Relaxed structures: Cs2NaVI6

One point defect at a time was put into Cs2NaVI6: Na interstitial; Cs interstitial; Ar interstitial. The perfect cell has 30 atoms. Its lattice was held, and the atoms relaxed.

A neutral Na interstitial in Cs2NaVI6 (P-3m1), 30-atom cell, spin-polarized, relaxed in r2SCAN:
{"group": "P-1", "cell": {"a": 11.058, "b": 11.058, "c": 11.058, "alpha": 80.23, "beta": 80.23, "gamma": 80.23}, "sites": [["Cs", "2i", 0.096, 0.4258, 0.7602], ["Cs", "2i", 0.2395, 0.9102, 0.5755], ["Cs", "2i", 0.4178, 0.7955, 0.1168], ["I", "2i", 0.0651, 0.7417, 0.9067], ["I", "2i", 0.0755, 0.2432, 0.402], ["I", "2i", 0.0921, 0.9345, 0.2588], ["I", "2i", 0.2416, 0.4111, 0.0781], ["I", "2i", 0.2567, 0.097, 0.9339], ["I", "2i", 0.2645, 0.595, 0.4324], ["I", "2i", 0.4046, 0.0889, 0.2413], ["I", "2i", 0.4136, 0.5712, 0.7424], ["I", "2i", 0.4253, 0.2638, 0.587], ["Na", "1a", 0, 0, 0], ["Na", "1e", 0.5, 0.5, 0], ["Na", "2i", 0.3261, 0.3412, 0.3387], ["V", "1h", 0.5, 0.5, 0.5], ["V", "2i", 0.1672, 0.1695, 0.1699]]}

A neutral Na interstitial in Cs2NaVI6 (P-3m1), 30-atom cell, spin-polarized, relaxed in PBEsol:
{"group": "P-1", "cell": {"a": 10.891, "b": 10.891, "c": 10.891, "alpha": 79.2, "beta": 79.2, "gamma": 79.2}, "sites": [["Cs", "2i", 0.0987, 0.4296, 0.7624], ["Cs", "2i", 0.2367, 0.9082, 0.5728], ["Cs", "2i", 0.4213, 0.7986, 0.1163], ["I", "2i", 0.0658, 0.7391, 0.9052], ["I", "2i", 0.0719, 0.2417, 0.4036], ["I", "2i", 0.0952, 0.9356, 0.2618], ["I", "2i", 0.2389, 0.4096, 0.0758], ["I", "2i", 0.2582, 0.0986, 0.9333], ["I", "2i", 0.2651, 0.5981, 0.4322], ["I", "2i", 0.4056, 0.0876, 0.2411], ["I", "2i", 0.4112, 0.5707, 0.7394], ["I", "2i", 0.4262, 0.2647, 0.5903], ["Na", "1a", 0, 0, 0], ["Na", "1e", 0.5, 0.5, 0], ["Na", "2i", 0.3235, 0.3409, 0.3408], ["V", "1h", 0.5, 0.5, 0.5], ["V", "2i", 0.1676, 0.1693, 0.1701]]}

A neutral Cs interstitial in Cs2NaVI6 (P-3m1), 30-atom cell, spin-polarized, relaxed in r2SCAN:
31
Lattice="8.227 0 7.3885 -4.1135 7.1248 7.3885 -4.1135 -7.1248 7.3885" pbc="T T T"
V 0.023 -0.211 3.5
I -1.668 -1.823 4.941
I 2.175 -1.286 4.944
I -0.36 1.913 5.526
Na 0.565 -0.313 7.255
Cs -3.536 -0.157 7.416
I -3.997 4.843 9
Cs 0.117 4.906 9.128
Cs 4.211 -2.455 9.295
I -2.206 -5.832 9.422
I -0.49 -2.064 9.389
I 6.094 1.02 9.533
I 1.943 1.217 9.474
I -1.954 1.695 9.997
Cs -4.341 -2.787 10.151
V -0.052 0.163 11.192
Cs 3.951 2.856 12.399
Cs -0.015 -4.719 12.544
I 1.981 -1.245 12.516
I 2.027 6.084 12.567
I 3.975 -4.71 12.712
I -6.281 -1.033 12.794
I -1.98 -1.148 12.87
I 0.253 2.367 12.986
Cs -3.969 2.149 13.282
Na 3.954 -6.94 14.708
Na 0.138 0.037 14.823
I 0.079 -2.215 16.778
I -1.987 1.296 16.76
I 2.061 1.282 17.009
V -0.029 0.121 18.474

A neutral Cs interstitial in Cs2NaVI6 (P-3m1), 30-atom cell, spin-polarized, relaxed in PBEsol:
31
Lattice="8.0161 0 7.3734 -4.008 6.9421 7.3734 -4.008 -6.9421 7.3734" pbc="T T T"
V 0.03 -0.202 3.47
I -1.634 -1.79 4.913
I 2.136 -1.294 4.866
I -0.301 1.853 5.465
Na 0.623 -0.338 7.232
Cs -3.38 -0.141 7.416
I -3.911 4.719 8.989
Cs 0.11 4.791 9.122
I -2.137 -5.66 9.388
Cs 4.111 -2.395 9.351
I -0.473 -1.986 9.432
I 1.868 1.234 9.496
I 5.897 1.011 9.554
I -1.952 1.679 10.032
Cs -4.235 -2.683 10.158
V -0.054 0.179 11.204
Cs -0.029 -4.604 12.428
Cs 3.843 2.745 12.353
I 1.973 -1.197 12.485
I 1.946 5.914 12.502
I 3.86 -4.578 12.608
I -1.936 -1.144 12.841
I -6.144 -1.023 12.764
I 0.223 2.325 12.952
Cs -3.86 2.07 13.258
Na 3.797 -6.721 14.675
Na 0.161 0.012 14.794
I -1.945 1.258 16.728
I 0.07 -2.181 16.789
I 2.037 1.233 16.993
V -0.029 0.102 18.425

A neutral Ar interstitial in Cs2NaVI6 (P-3m1), 30-atom cell, spin-polarized, relaxed in r2SCAN:
{"group": "P-1", "cell": {"a": 11.058, "b": 11.058, "c": 11.058, "alpha": 80.23, "beta": 80.23, "gamma": 80.23}, "sites": [["Ar", "1e", 0.5, 0.5, 0], ["Cs", "2i", 0.0928, 0.4229, 0.7489], ["Cs", "2i", 0.24, 0.914, 0.5673], ["Cs", "2i", 0.4294, 0.7872, 0.1038], ["I", "2i", 0.072, 0.2408, 0.4032], ["I", "2i", 0.0805, 0.7533, 0.9016], ["I", "2i", 0.0941, 0.9311, 0.2579], ["I", "2i", 0.2083, 0.4032, 0.0782], ["I", "2i", 0.2496, 0.0967, 0.9314], ["I", "2i", 0.2736, 0.5927, 0.4072], ["I", "2i", 0.3928, 0.5854, 0.7166], ["I", "2i", 0.3963, 0.088, 0.236], ["I", "2i", 0.4187, 0.2662, 0.5877], ["Na", "1a", 0, 0, 0], ["Na", "2i", 0.3323, 0.3386, 0.3257], ["V", "1h", 0.5, 0.5, 0.5], ["V", "2i", 0.1549, 0.1677, 0.1677]]}

A neutral Ar interstitial in Cs2NaVI6 (P-3m1), 30-atom cell, spin-polarized, relaxed in PBEsol:
{"group": "P-1", "cell": {"a": 10.891, "b": 10.891, "c": 10.891, "alpha": 79.2, "beta": 79.2, "gamma": 79.2}, "sites": [["Ar", "1e", 0.5, 0.5, 0], ["Cs", "2i", 0.0948, 0.4244, 0.7511], ["Cs", "2i", 0.2376, 0.9101, 0.5628], ["Cs", "2i", 0.4315, 0.7884, 0.1057], ["I", "2i", 0.0686, 0.2402, 0.4024], ["I", "2i", 0.0828, 0.7508, 0.8994], ["I", "2i", 0.0935, 0.9308, 0.2605], ["I", "2i", 0.2065, 0.4045, 0.0732], ["I", "2i", 0.2517, 0.0981, 0.9317], ["I", "2i", 0.2735, 0.5956, 0.408], ["I", "2i", 0.389, 0.5819, 0.7184], ["I", "2i", 0.395, 0.0867, 0.2336], ["I", "2i", 0.4214, 0.2663, 0.5883], ["Na", "1a", 0, 0, 0], ["Na", "2i", 0.3326, 0.3401, 0.323], ["V", "1h", 0.5, 0.5, 0.5], ["V", "2i", 0.1525, 0.1687, 0.1673]]}
